Relaxed structures from a DFT study of a Si vacancy near the interface of SiO2 on Si0.75Ge0.25(110) strained to Si

They can include metastable forms and reference structures, such as a clean host or a free molecule. Learned potentials proposed many of the starting structures, and made any amorphous part.

A periodic cell (Ge24H6O73Si127, charge +2), relaxed in r2SCAN:
230
Lattice="10.8886 0 0 0 11.5491 0 -0.1192 0.8476 31.2664" pbc="T T T"
Si 1.546 4.091 0.547
H 5.424 4.194 0.487
Si 1.544 0.355 0.636
Si 7.886 2.185 0.68
Si 7.904 6.072 0.665
Si 1.545 7.875 0.66
Si 2.742 9.885 0.707
Si 2.995 2.247 0.817
Si 2.96 5.981 0.76
Si 6.691 8.062 0.828
Si 8.064 9.949 0.797
Si 6.609 0.213 0.855
Si 6.693 4.142 1.265
Si 9.489 2.211 2.438
Si 0.038 4.112 2.437
Si 9.526 6.025 2.394
Si 0.005 0.299 2.487
Ge 0.029 7.985 2.546
Si 9.529 9.942 2.599
Si 3.974 9.904 2.697
Si 5.34 0.234 2.789
Si 4.145 5.962 2.816
Ge 5.388 7.989 2.786
Si 4.133 2.233 2.873
Ge 5.649 4.056 3.497
Si 8.128 2.191 4.387
Si 8.377 6.324 4.433
Si 1.203 0.269 4.515
Si 1.28 4.167 4.469
Si 6.761 0.313 4.609
Ge 2.573 2.179 4.62
Si 2.647 6.064 4.582
Si 1.284 7.968 4.579
Ge 2.634 9.91 4.632
Ge 8.224 9.937 4.596
Si 6.78 8 4.666
Si 5.391 4.157 6.253
Ge 9.392 2.231 6.421
Si 10.806 0.271 6.465
Ge 4.034 2.22 6.546
Ge -0.025 4.152 6.462
Si 4.042 6.075 6.464
Si 9.487 6.082 6.471
Si 10.855 7.998 6.516
Si 5.438 0.275 6.551
Si 5.409 7.989 6.576
Si 4.059 9.924 6.553
Si 9.493 9.912 6.589
Si 6.734 4.122 8.26
Ge 1.304 0.308 8.436
Si 8.096 2.213 8.426
Ge 8.082 6.078 8.395
Si 6.768 0.289 8.473
Si 2.681 2.244 8.513
Si 1.309 4.127 8.459
Ge 2.703 6.056 8.456
Si 1.318 8.013 8.456
Si 6.725 8.033 8.517
Si 2.703 9.9 8.476
Si 8.124 9.917 8.498
Ge 5.4 4.139 10.324
Si 10.832 0.295 10.413
Si 3.997 2.223 10.433
Si 9.458 2.215 10.363
Si -0.033 4.1 10.391
Si 4.057 6.104 10.405
Ge 9.511 6.071 10.373
Si -0.005 8.023 10.41
Si 9.498 9.919 10.402
Ge 5.389 11.829 10.432
Si 5.401 8.007 10.464
Si 4.002 9.89 10.453
Si 8.116 2.21 12.298
Si 1.302 4.118 12.332
Si 6.757 4.112 12.324
Ge 2.666 6.071 12.339
Si 1.324 11.829 12.337
Si 2.667 2.204 12.374
Ge 8.11 6.068 12.36
Si 1.292 8.03 12.384
Si 6.721 8.016 12.421
Si 2.684 9.915 12.406
Ge 8.15 9.913 12.377
Si 6.758 11.852 12.388
Ge 9.498 2.234 14.24
Si 4.044 2.188 14.282
Si 5.412 4.085 14.274
Si -0.006 4.162 14.283
Ge 4.089 6.08 14.317
Si 9.511 6.077 14.285
Si -0.038 7.989 14.337
Ge 0.002 11.799 14.334
Si 5.404 11.836 14.313
Si 5.412 8.047 14.386
Si 4.013 9.935 14.381
Si 9.476 9.88 14.364
Si 1.447 4.111 16.14
Si 2.77 2.178 16.248
Si 6.724 4.103 16.226
Ge 8.066 6.063 16.179
Si 6.738 11.836 16.25
Ge 8.185 2.203 16.264
Si 2.721 6.044 16.254
Si 8.068 9.919 16.251
Si 1.341 11.861 16.324
Ge 1.296 7.982 16.351
Si 6.679 8.031 16.384
Si 2.7 9.934 16.375
Si 9.512 5.951 18.038
Si 0.183 4.203 18.064
Si 4.104 2.189 18.203
Si 9.657 2.338 18.177
Si 5.434 4.117 18.215
Si 4.027 5.998 18.199
Si 10.657 7.984 18.239
Si 9.401 9.978 18.165
Si 5.443 11.803 18.221
Si -0.046 11.822 18.257
Si 5.282 7.951 18.378
Si 3.989 9.979 18.392
O 8.587 5.52 19.334
H 3.166 2.188 19.366
O 8.624 2.767 19.385
O 1.04 4.344 19.477
O 3.091 5.992 19.548
O 6.441 11.75 19.528
O 6.384 4.115 19.566
O 8.517 10.11 19.551
O 0.848 11.592 19.618
O 6.093 7.679 19.803
O 3.103 10.267 19.763
Si 7.959 4.146 19.933
Si 1.906 5.341 20.429
Si 0.261 7.923 20.527
Si 7.425 10.872 20.467
Si 1.751 10.654 20.589
O 1.002 6.553 21
O 1.038 9.265 21.011
H 9.816 7.944 21.154
Si 6.111 8.2 21.336
O 6.64 9.729 21.298
O 8.272 4.168 21.489
O 8.099 11.894 21.517
O 2.507 4.518 21.667
O 4.631 8.228 22.007
O 1.931 11.463 21.965
O 6.996 7.233 22.307
O 3.106 2.104 22.566
O 4.963 3.989 22.567
Si 3.369 3.693 22.731
Si 7.718 0.845 23.012
O 6.639 2.037 22.991
Si 8.733 4.625 22.952
O 9.195 6.184 23.038
Si 2.095 0.995 23.16
O 9.97 3.729 23.451
Si 8.105 7.293 23.509
Si 6.1 3.429 23.594
Si 4.453 8.348 23.616
O 0.724 1.705 23.651
O 8.422 8.889 23.674
O 9.057 1.273 23.784
O 7.375 4.401 23.826
O 7.025 11.185 23.799
O 3.209 9.293 23.982
Si 10.222 2.307 24.186
O 4.14 6.873 24.227
H 0.369 9.652 24.231
O 2.948 4.046 24.266
O 5.822 8.944 24.263
Si 7.23 9.733 24.428
O 2.693 11.78 24.46
O 5.361 3.27 25.037
O 0.827 9.928 25.027
Si 2.408 10.272 24.994
O 7.819 6.872 25.072
Si 3.916 3.797 25.552
O 10.135 2.554 25.796
Si 3.609 6.69 25.751
O 2.004 6.929 25.828
O 7.593 9.935 25.991
O 10.277 7.157 26.152
O 4.016 5.227 26.313
Si 8.804 6.488 26.303
O 9.044 4.888 26.356
O 3.296 2.67 26.52
O 2.92 10.087 26.524
O 4.34 7.839 26.615
H 6.636 12.24 26.57
Si 0.815 7.075 26.905
Si 9.482 3.458 26.967
Si 6.78 10.866 27.051
Si 4.062 9.267 27.317
O 5.351 10.205 27.321
O 8.17 2.804 27.676
O 8.141 7.032 27.678
O 1.377 1.324 27.792
O 1.059 8.364 27.845
Si 2.658 2.294 27.936
O 0.899 5.834 27.931
O 10.505 3.63 28.218
O 7.538 10.852 28.484
O 9.911 12.03 28.605
O 2.206 3.658 28.695
Si 0.832 4.505 28.81
O 9.751 9.409 28.815
O 3.704 1.475 28.876
O 7.182 4.95 28.885
O 3.78 8.874 28.88
Si 7.42 3.373 28.987
Si 7.366 6.533 28.988
Si 0.588 12.14 28.987
O 5.949 2.736 29.066
O 5.902 7.21 29.093
Si 0.447 9.182 29.069
Si 8.989 10.802 29.129
O 1.163 10.635 29.201
Si 4.792 2.034 29.918
Si 4.734 8.014 29.861
O 8.239 6.843 30.343
O 0.746 1.385 30.407
O 8.255 3.072 30.366
O 0.611 4.872 30.383
O 0.647 8.438 30.505
O 3.818 6.967 30.705
O 8.898 10.931 30.741
O 5.475 0.875 30.821
H 3.572 10.772 30.84
O 4.045 3.071 30.921
O 5.469 9.039 30.882

A periodic cell (Ge24H6O73Si127, charge +2), relaxed in r2SCAN:
230
Lattice="10.8886 0 0 0 11.5491 0 -0.1192 0.8476 31.2664" pbc="T T T"
Si 7.974 2.148 0.537
Si 1.556 4.107 0.503
Si 1.536 0.315 0.591
Si 7.979 6.07 0.612
Si 2.965 6.005 0.713
Si 1.542 7.875 0.678
Si 2.777 9.875 0.71
Si 6.679 0.205 0.814
Si 2.94 2.21 0.76
Si 6.717 8.024 0.834
Si 8.094 9.909 0.785
Si 6.738 4.109 0.865
Si 9.744 2.199 2.124
Si 0.07 4.169 2.43
Si 0.041 0.255 2.501
Si 9.495 6.03 2.454
Ge 0.042 7.941 2.561
Si 9.548 9.902 2.601
Si 4.016 9.896 2.721
Si 5.391 0.271 2.752
Si 4.075 2.188 2.795
Si 4.149 5.954 2.764
Ge 5.415 7.968 2.8
Ge 5.603 4.002 2.934
Si 1.224 0.306 4.548
Si 1.289 4.171 4.485
Si 8.232 5.994 4.515
Ge 2.621 2.213 4.637
Si 2.699 6.038 4.593
Si 1.321 7.949 4.597
Ge 8.235 9.848 4.606
Ge 2.638 9.925 4.645
Si 6.799 7.895 4.69
Si 6.66 11.612 4.674
Si 7.054 3.97 4.863
Ge 9.113 2.336 6.259
Si 10.672 0.379 6.408
Ge 10.787 4.151 6.442
Si 4.077 6.047 6.505
Si 9.5 6.147 6.482
Si -0.005 8.017 6.546
Si 5.415 0.278 6.626
Ge 4.048 2.239 6.601
Si 5.483 4.144 6.598
Si 5.421 7.976 6.592
Si 4.048 9.898 6.574
Si 9.504 9.923 6.596
Ge 1.222 0.34 8.404
Ge 8.106 6.08 8.431
Si 6.77 0.284 8.526
Si 2.655 2.235 8.528
Si 8.065 2.228 8.456
Si 1.271 4.105 8.455
Ge 2.682 6.041 8.457
Si 1.325 8.018 8.479
Si 6.726 8.021 8.542
Si 2.662 9.929 8.49
Si 8.12 9.911 8.508
Si 6.729 4.137 8.556
Si 10.814 0.292 10.432
Si 9.457 2.211 10.373
Si 10.842 4.103 10.404
Si 4.021 6.104 10.433
Ge 9.516 6.085 10.408
Si -0.003 8.034 10.439
Si 9.486 9.918 10.419
Ge 5.366 0.286 10.467
Si 3.968 2.22 10.469
Ge 5.362 4.149 10.503
Si 5.371 8.013 10.469
Si 3.975 9.905 10.462
Si 8.096 2.21 12.315
Si 1.288 4.12 12.35
Si 2.645 2.201 12.405
Si 6.749 4.115 12.433
Ge 2.642 6.081 12.366
Ge 8.098 6.076 12.388
Si 1.278 8.042 12.418
Si 6.695 8.015 12.429
Si 2.675 9.921 12.428
Ge 8.129 9.909 12.391
Si 1.308 11.826 12.358
Si 6.745 11.854 12.412
Ge 9.488 2.236 14.247
Si 4.028 2.188 14.312
Si -0.022 4.167 14.297
Ge 4.072 6.083 14.34
Si 9.496 6.083 14.312
Si 5.393 11.837 14.341
Si 5.399 4.085 14.355
Si -0.055 7.993 14.365
Si 5.399 8.047 14.4
Si 4.002 9.936 14.398
Si 9.454 9.882 14.381
Ge -0.018 11.796 14.354
Si 1.427 4.113 16.158
Ge 8.057 6.062 16.207
Si 2.75 2.177 16.273
Ge 8.182 2.204 16.277
Si 6.716 4.103 16.287
Si 2.702 6.044 16.272
Si 8.058 9.916 16.271
Si 6.736 11.841 16.266
Si 1.325 11.86 16.342
Ge 1.279 7.986 16.377
Si 6.67 8.029 16.393
Si 2.686 9.934 16.385
Si 0.171 4.202 18.09
Si 9.496 5.95 18.069
Si 4.086 2.186 18.227
Si 9.648 2.333 18.194
Si 4.01 6.003 18.216
Si 9.392 9.976 18.185
Si 5.437 11.806 18.229
Si 5.415 4.115 18.262
Si 10.647 7.98 18.27
Si -0.053 11.816 18.28
Si 5.274 7.953 18.375
Si 3.988 9.981 18.387
H 3.154 2.162 19.393
O 8.587 2.76 19.379
O 8.565 5.512 19.358
O 1.036 4.345 19.497
O 6.427 11.75 19.54
O 6.355 4.117 19.62
O 3.07 6.016 19.562
O 8.502 10.106 19.565
O 0.846 11.583 19.635
O 6.096 7.69 19.794
O 3.113 10.271 19.759
Si 7.938 4.136 19.953
Si 1.9 5.347 20.449
Si 7.413 10.875 20.478
Si 0.265 7.93 20.559
Si 1.767 10.652 20.597
O 0.987 6.547 21.029
O 1.07 9.258 21.019
H 9.822 7.974 21.19
Si 6.105 8.202 21.329
O 6.628 9.734 21.312
O 8.277 4.134 21.503
O 8.091 11.903 21.517
O 2.523 4.52 21.672
O 4.623 8.22 21.996
O 1.986 11.472 21.956
O 6.993 7.225 22.288
O 3.142 2.111 22.582
O 4.982 4.008 22.585
Si 3.388 3.701 22.74
Si 7.727 0.855 23.015
O 6.636 2.036 23.009
Si 8.75 4.617 22.952
O 9.202 6.18 23.006
Si 2.126 0.993 23.159
O 10.005 3.743 23.442
Si 8.114 7.293 23.475
O 0.753 1.712 23.628
Si 6.113 3.435 23.611
Si 4.456 8.345 23.605
O 8.427 8.888 23.641
O 9.073 1.297 23.763
O 7.402 4.392 23.844
O 7.049 11.193 23.811
O 3.203 9.272 23.985
Si 10.254 2.311 24.161
O 4.162 6.866 24.219
O 5.827 8.951 24.236
O 2.957 4.061 24.271
Si 7.243 9.726 24.408
O 2.72 11.786 24.467
H 0.387 9.233 24.779
O 0.801 10.095 24.856
O 7.848 6.877 25.043
Si 2.403 10.277 24.973
O 5.368 3.281 25.053
Si 3.919 3.805 25.558
Si 3.639 6.698 25.745
O 10.177 2.557 25.773
O 2.033 6.96 25.82
O 7.607 9.9 25.976
O 10.319 7.199 26.118
O 9.122 4.915 26.318
O 4.021 5.235 26.323
Si 8.845 6.507 26.264
O 3.284 2.683 26.521
O 2.891 10.037 26.509
O 4.386 7.843 26.599
H 6.738 12.241 26.564
Si 9.494 3.463 26.92
Si 0.842 7.04 26.901
Si 6.806 10.855 27.024
O 5.334 10.266 27.231
Si 4.085 9.276 27.285
O 8.131 2.831 27.549
O 8.172 7.048 27.632
O 1.387 1.29 27.778
Si 2.66 2.269 27.931
O 0.902 5.748 27.85
O 1.085 8.289 27.89
O 10.473 3.591 28.216
O 7.526 10.785 28.478
O 9.898 11.982 28.557
O 2.18 3.607 28.722
Si 0.809 4.463 28.793
O 9.759 9.37 28.769
O 3.733 1.465 28.853
Si 7.443 3.363 28.908
O 7.361 4.962 28.928
O 3.852 8.888 28.855
Si 0.573 12.098 28.949
O 5.924 2.838 29.02
Si 7.449 6.561 28.975
O 5.955 7.181 29.087
Si 0.446 9.15 29.072
Si 8.987 10.753 29.104
O 1.168 10.602 29.162
Si 4.784 8.004 29.838
Si 4.819 2.058 29.883
O 8.302 2.881 30.216
O 8.342 6.971 30.289
O 0.701 1.322 30.383
O 0.592 4.894 30.351
O 0.618 8.459 30.531
O 3.834 6.972 30.664
O 8.921 10.874 30.719
O 5.555 0.914 30.766
H 3.611 10.766 30.845
O 4.037 3.042 30.912
O 5.506 9.018 30.878
H 5.543 5.002 31.112

A periodic cell (Ge24H6O73Si127, charge +2), relaxed in r2SCAN:
230
Lattice="10.8886 0 0 0 11.5491 0 -0.1192 0.8476 31.2664" pbc="T T T"
H 5.429 4.195 0.48
Si 1.543 0.358 0.635
Si 1.549 4.094 0.55
Si 7.889 2.191 0.676
Si 7.906 6.077 0.665
Si 1.545 7.878 0.664
Si 2.742 9.888 0.706
Si 2.996 2.248 0.817
Si 2.964 5.985 0.756
Si 6.691 8.067 0.826
Si 8.064 9.954 0.798
Si 6.612 0.22 0.855
Si 6.695 4.146 1.262
Si 9.491 2.216 2.436
Si 0.039 4.117 2.439
Si 9.527 6.03 2.395
Si 0.006 0.304 2.487
Ge 0.031 7.989 2.55
Si 9.531 9.946 2.598
Si 3.975 9.909 2.696
Si 5.34 0.239 2.789
Si 4.148 5.966 2.812
Ge 5.389 7.994 2.785
Si 4.135 2.237 2.872
Ge 5.653 4.061 3.496
Si 8.126 2.2 4.384
Si 8.374 6.324 4.434
Si 1.205 0.274 4.515
Si 1.282 4.172 4.469
Si 6.763 0.319 4.608
Ge 2.575 2.184 4.62
Si 2.649 6.069 4.58
Si 1.287 7.973 4.581
Ge 2.636 9.916 4.631
Ge 8.225 9.943 4.596
Si 6.782 8.004 4.666
Si 5.393 4.162 6.252
Ge 9.392 2.235 6.418
Si 10.807 0.276 6.465
Ge 4.035 2.224 6.547
Ge -0.024 4.157 6.461
Si 4.044 6.08 6.463
Si 9.488 6.087 6.47
Si 10.857 8.002 6.517
Si 5.441 0.28 6.55
Si 5.411 7.995 6.575
Si 4.061 9.929 6.552
Si 9.494 9.917 6.588
Si 6.736 4.127 8.259
Ge 1.304 0.313 8.436
Si 8.098 2.218 8.425
Ge 8.084 6.083 8.395
Si 6.769 0.294 8.473
Si 2.683 2.249 8.513
Si 1.311 4.132 8.458
Ge 2.705 6.061 8.455
Si 1.32 8.018 8.457
Si 6.727 8.037 8.517
Si 2.705 9.905 8.476
Si 8.125 9.921 8.498
Ge 5.402 4.143 10.323
Ge 5.391 0.285 10.432
Si 10.833 0.299 10.414
Si 3.999 2.227 10.433
Si 9.46 2.219 10.362
Si -0.031 4.105 10.391
Si 4.059 6.108 10.403
Ge 9.512 6.076 10.373
Si -0.003 8.028 10.411
Si 9.499 9.923 10.403
Si 5.403 8.011 10.464
Si 4.004 9.895 10.452
Si 8.118 2.214 12.298
Si 1.304 4.122 12.331
Si 6.758 4.116 12.324
Ge 2.669 6.075 12.339
Si 1.325 11.833 12.337
Si 2.669 2.208 12.374
Ge 8.111 6.072 12.36
Si 1.294 8.034 12.385
Si 6.722 8.02 12.421
Si 2.686 9.919 12.405
Ge 8.151 9.917 12.378
Si 6.76 11.856 12.388
Ge 9.5 2.238 14.238
Si 4.045 2.191 14.282
Si 5.413 4.088 14.274
Si -0.004 4.166 14.282
Ge 4.09 6.084 14.318
Si 9.512 6.08 14.286
Si -0.037 7.992 14.338
Ge 0.003 11.802 14.334
Si 5.405 11.839 14.314
Si 5.414 8.051 14.387
Si 4.013 9.938 14.38
Si 9.477 9.883 14.364
Si 1.447 4.114 16.141
Si 2.77 2.181 16.247
Si 6.725 4.106 16.227
Ge 8.067 6.065 16.18
Si 6.743 11.841 16.247
Ge 8.189 2.208 16.264
Si 2.721 6.047 16.254
Si 8.071 9.922 16.253
Si 1.341 11.864 16.325
Ge 1.294 7.985 16.354
Si 6.681 8.034 16.386
Si 2.7 9.936 16.372
Si 9.511 5.953 18.041
Si 0.184 4.206 18.066
Si 4.104 2.19 18.202
Si 9.659 2.34 18.179
Si 5.433 4.119 18.216
Si 4.026 6.001 18.2
Si 10.656 7.985 18.244
Si 9.401 9.981 18.169
Si 5.447 11.806 18.216
Si -0.043 11.824 18.261
Si 5.282 7.954 18.378
Si 3.992 9.984 18.386
O 8.586 5.521 19.336
H 3.167 2.184 19.365
O 8.624 2.768 19.386
O 1.042 4.348 19.478
O 3.09 5.998 19.548
O 6.438 11.748 19.527
O 6.384 4.116 19.566
O 8.514 10.113 19.553
O 0.854 11.598 19.618
O 6.087 7.682 19.806
O 3.115 10.282 19.757
Si 7.958 4.147 19.935
Si 1.906 5.347 20.431
Si 0.267 7.932 20.532
Si 7.422 10.874 20.47
Si 1.762 10.662 20.588
O 1 6.556 21.003
O 1.059 9.267 20.997
H 9.825 7.962 21.166
Si 6.101 8.204 21.339
O 6.639 9.73 21.303
O 8.271 4.168 21.491
O 8.092 11.901 21.517
O 2.508 4.526 21.669
O 4.62 8.238 22.007
O 1.956 11.475 21.956
O 6.979 7.232 22.313
O 3.109 2.114 22.571
O 4.963 4.001 22.573
Si 3.369 3.701 22.735
Si 7.715 0.853 23.012
O 6.63 2.041 22.993
Si 8.734 4.626 22.952
O 9.188 6.189 23.034
Si 2.098 0.999 23.159
O 9.975 3.74 23.455
Si 8.094 7.294 23.509
O 0.727 1.714 23.646
Si 6.098 3.436 23.598
Si 4.439 8.355 23.616
O 8.408 8.888 23.678
O 9.051 1.291 23.78
O 7.378 4.402 23.83
O 7.025 11.193 23.801
O 3.184 9.281 23.99
Si 10.226 2.311 24.182
O 4.135 6.877 24.228
O 2.945 4.058 24.269
O 5.805 8.959 24.262
Si 7.22 9.738 24.426
O 2.708 11.798 24.465
H 0.382 9.248 24.76
O 0.792 10.107 24.88
O 5.359 3.282 25.042
Si 2.395 10.292 24.98
O 7.823 6.871 25.076
Si 3.911 3.804 25.554
O 10.139 2.557 25.795
Si 3.611 6.7 25.753
O 2.004 6.954 25.839
O 7.581 9.934 25.992
O 10.289 7.179 26.147
O 4.004 5.235 26.319
Si 8.814 6.495 26.303
O 9.075 4.9 26.362
O 3.294 2.677 26.523
O 2.901 10.068 26.513
O 4.351 7.844 26.615
H 6.64 12.251 26.562
Si 0.818 7.063 26.925
Si 9.488 3.459 26.966
Si 6.773 10.877 27.045
Si 4.059 9.274 27.309
O 5.334 10.23 27.311
O 8.166 2.818 27.668
O 8.157 7.037 27.681
O 1.381 1.32 27.793
Si 2.661 2.291 27.938
O 0.897 5.816 27.931
O 1.048 8.358 27.859
O 10.506 3.616 28.225
O 7.531 10.86 28.48
O 9.908 12.034 28.6
O 2.207 3.651 28.705
Si 0.83 4.49 28.82
O 9.742 9.415 28.813
O 3.71 1.473 28.874
O 7.186 4.959 28.886
O 3.782 8.88 28.873
Si 7.42 3.381 28.984
Si 7.373 6.542 28.989
Si 0.585 12.143 28.986
O 5.948 2.747 29.065
O 5.911 7.222 29.09
Si 0.435 9.186 29.079
Si 8.981 10.81 29.126
O 1.156 10.636 29.203
Si 4.796 2.037 29.916
Si 4.737 8.021 29.857
O 8.246 6.852 30.343
O 0.743 1.387 30.406
O 8.256 3.075 30.361
O 0.608 4.87 30.387
O 0.633 8.443 30.515
O 3.82 6.972 30.698
O 8.893 10.94 30.737
O 5.482 0.879 30.818
H 3.572 10.775 30.839
O 4.046 3.072 30.92
O 5.468 9.045 30.881

A periodic cell (Ge24H6O73Si127), relaxed in r2SCAN:
230
Lattice="10.8886 0 0 0 11.5491 0 -0.1192 0.8476 31.2664" pbc="T T T"
Si 1.594 4.228 0.432
Si 8.076 2.254 0.499
Si 8.087 6.19 0.611
Si 1.516 0.469 0.684
Si 2.983 6.085 0.663
Si 1.621 8.025 0.667
Si 2.808 10.036 0.723
Si 2.974 2.37 0.795
H 5.522 4.307 0.808
Si 6.691 0.37 0.903
Si 6.739 8.101 0.868
Si 8.07 10.028 0.875
Si 6.957 4.2 1.153
Si 9.607 2.533 2.266
Si 0.203 4.328 2.35
Si 9.705 6.25 2.353
Ge 0.15 8.169 2.543
Si 10.854 0.508 2.553
Si 4.053 5.733 2.72
Si 4.045 9.993 2.714
Si 9.562 10.086 2.652
Si 5.338 0.503 2.803
Si 4.089 2.606 2.837
Ge 5.355 7.867 2.769
Ge 7.749 3.799 3.387
Si 8.355 6.015 4.288
Si 1.22 0.332 4.549
Si 1.242 4.177 4.511
Ge 2.617 2.248 4.645
Si 2.703 5.995 4.595
Si 6.845 7.87 4.594
Si 1.358 7.958 4.6
Ge 2.651 9.944 4.64
Ge 8.13 9.944 4.598
Si 6.612 0.317 4.739
Si 7.223 2.535 5.251
Si 4.207 5.829 6.424
Si 9.446 6.058 6.401
Si 10.717 0.293 6.463
Ge 9.263 2.232 6.538
Ge 10.789 4.123 6.49
Si 5.453 7.834 6.521
Si 10.834 7.948 6.504
Si 5.562 3.792 6.561
Si 4.018 9.733 6.597
Si 9.473 9.873 6.563
Ge 3.956 2.063 6.675
Si 5.316 11.646 6.655
Ge 2.753 5.929 8.397
Ge 8.075 5.988 8.386
Si 1.304 7.875 8.441
Si 1.276 4.045 8.472
Si 6.717 7.94 8.506
Si 2.637 9.787 8.495
Si 8.112 9.838 8.495
Si 6.745 11.75 8.522
Ge 1.222 11.752 8.453
Si 2.59 2.133 8.582
Si 8.099 2.121 8.611
Si 6.737 4.011 8.561
Si 10.836 4.029 10.422
Si 4.024 6.025 10.419
Ge 9.482 5.985 10.384
Si -0.016 7.917 10.414
Si 9.478 9.809 10.413
Si 3.955 2.136 10.481
Si 9.475 2.109 10.486
Ge 5.355 4.068 10.493
Si 5.375 7.931 10.454
Si 3.963 9.802 10.46
Ge 5.349 11.745 10.464
Si 10.809 11.729 10.467
Si 2.635 2.127 12.414
Si 8.088 2.131 12.377
Si 1.281 4.047 12.362
Si 6.733 4.032 12.437
Ge 2.636 6.01 12.354
Ge 8.079 5.995 12.377
Si 6.685 7.934 12.423
Si 1.259 7.955 12.406
Si 2.666 9.831 12.428
Ge 8.12 9.826 12.386
Si 1.31 11.737 12.375
Si 6.733 11.768 12.413
Si 4.017 2.118 14.32
Ge 9.479 2.167 14.297
Si -0.034 4.104 14.308
Ge 4.059 6.015 14.336
Si 9.482 6.012 14.301
Si 5.379 11.769 14.335
Si 5.384 4.021 14.354
Si 10.816 7.927 14.357
Si 5.388 7.979 14.397
Si 9.442 9.811 14.379
Si 3.992 9.862 14.398
Ge -0.028 11.727 14.359
Si 1.414 4.059 16.171
Ge 8.049 6.008 16.204
Si 2.732 2.123 16.273
Ge 8.162 2.151 16.312
Si 6.701 4.049 16.289
Si 2.691 5.993 16.273
Si 8.044 9.865 16.271
Si 1.312 11.802 16.346
Si 6.718 11.782 16.265
Ge 1.265 7.928 16.369
Si 6.661 7.972 16.388
Si 2.671 9.877 16.384
Si 0.159 4.162 18.1
Si 9.486 5.908 18.067
Si 4.066 2.141 18.224
Si 9.631 2.295 18.217
Si 3.999 5.961 18.214
Si 9.377 9.94 18.181
Si 5.413 11.764 18.217
Si 5.396 4.071 18.253
Si 10.633 7.945 18.266
Si -0.067 11.78 18.278
Si 5.262 7.912 18.365
Si 3.971 9.935 18.382
H 3.146 2.123 19.402
O 8.601 2.728 19.434
O 8.544 5.48 19.358
O 1.019 4.313 19.519
O 6.403 11.725 19.536
O 6.34 4.064 19.614
O 3.059 5.985 19.566
O 8.493 10.091 19.572
O 0.83 11.553 19.642
O 6.085 7.666 19.795
O 3.098 10.228 19.763
Si 7.918 4.107 19.955
Si 1.884 5.327 20.451
Si 0.253 7.911 20.548
Si 7.397 10.862 20.469
Si 1.757 10.625 20.595
O 0.976 6.531 21.033
O 1.051 9.239 21.035
H 9.812 7.953 21.186
Si 6.096 8.189 21.32
O 6.617 9.722 21.312
O 8.214 4.146 21.516
O 8.061 11.905 21.509
O 2.508 4.523 21.694
O 1.987 11.463 21.948
O 4.619 8.209 22
O 6.989 7.219 22.283
O 3.13 2.115 22.582
O 4.971 4.016 22.605
Si 3.377 3.704 22.755
Si 8.73 4.62 22.949
Si 7.706 0.858 23.006
O 6.622 2.046 23.028
O 9.198 6.179 23.002
Si 2.112 0.992 23.144
O 9.989 3.735 23.408
Si 8.118 7.305 23.458
O 0.733 1.707 23.606
Si 6.105 3.448 23.631
Si 4.46 8.352 23.607
O 8.431 8.902 23.606
O 9.057 1.29 23.752
O 7.025 11.194 23.795
O 7.398 4.399 23.868
O 3.222 9.299 23.983
Si 10.236 2.311 24.144
O 4.15 6.884 24.236
O 5.84 8.943 24.232
O 2.948 4.057 24.289
Si 7.25 9.731 24.392
O 2.705 11.801 24.46
H 0.386 9.235 24.843
O 0.806 10.097 24.841
O 7.856 6.913 25.031
Si 2.405 10.291 24.971
O 5.362 3.308 25.073
Si 3.91 3.827 25.583
O 10.155 2.577 25.749
Si 3.637 6.739 25.769
O 2.039 7.035 25.853
O 7.642 9.919 25.951
O 10.33 7.285 26.087
Si 8.871 6.558 26.245
O 9.177 4.971 26.264
O 4.001 5.267 26.332
H 6.798 0.731 26.483
O 2.896 10.064 26.504
O 3.294 2.708 26.556
O 4.404 7.884 26.605
Si 9.494 3.514 26.892
Si 0.831 7.128 26.918
Si 6.841 10.905 26.978
O 5.354 10.333 27.138
Si 4.117 9.333 27.272
O 8.106 2.93 27.504
O 8.211 7.082 27.617
O 1.378 1.377 27.831
O 0.858 5.828 27.848
O 1.051 8.381 27.903
Si 2.661 2.34 27.982
O 10.479 3.638 28.176
O 7.532 10.863 28.438
O 9.887 12.081 28.621
O 2.181 3.715 28.704
Si 0.786 4.532 28.785
O 3.91 8.995 28.848
O 9.746 9.472 28.817
O 3.723 1.553 28.923
Si 7.42 3.436 28.882
O 7.325 5.036 28.922
O 5.901 2.912 28.976
Si 7.47 6.63 28.968
O 5.997 7.292 29.046
Si 0.564 12.199 29.019
Si 0.436 9.248 29.104
Si 8.96 10.851 29.148
O 1.159 10.697 29.178
Si 4.856 8.124 29.839
Si 4.837 2.163 29.926
O 8.296 2.931 30.154
O 0.539 4.951 30.328
O 8.373 7.036 30.261
O 0.707 1.43 30.439
O 0.639 8.559 30.551
O 3.932 7.092 30.674
O 8.821 10.974 30.746
O 5.617 1.053 30.805
O 5.611 9.146 30.836
O 4.08 3.171 30.94
H 3.642 11.005 30.862
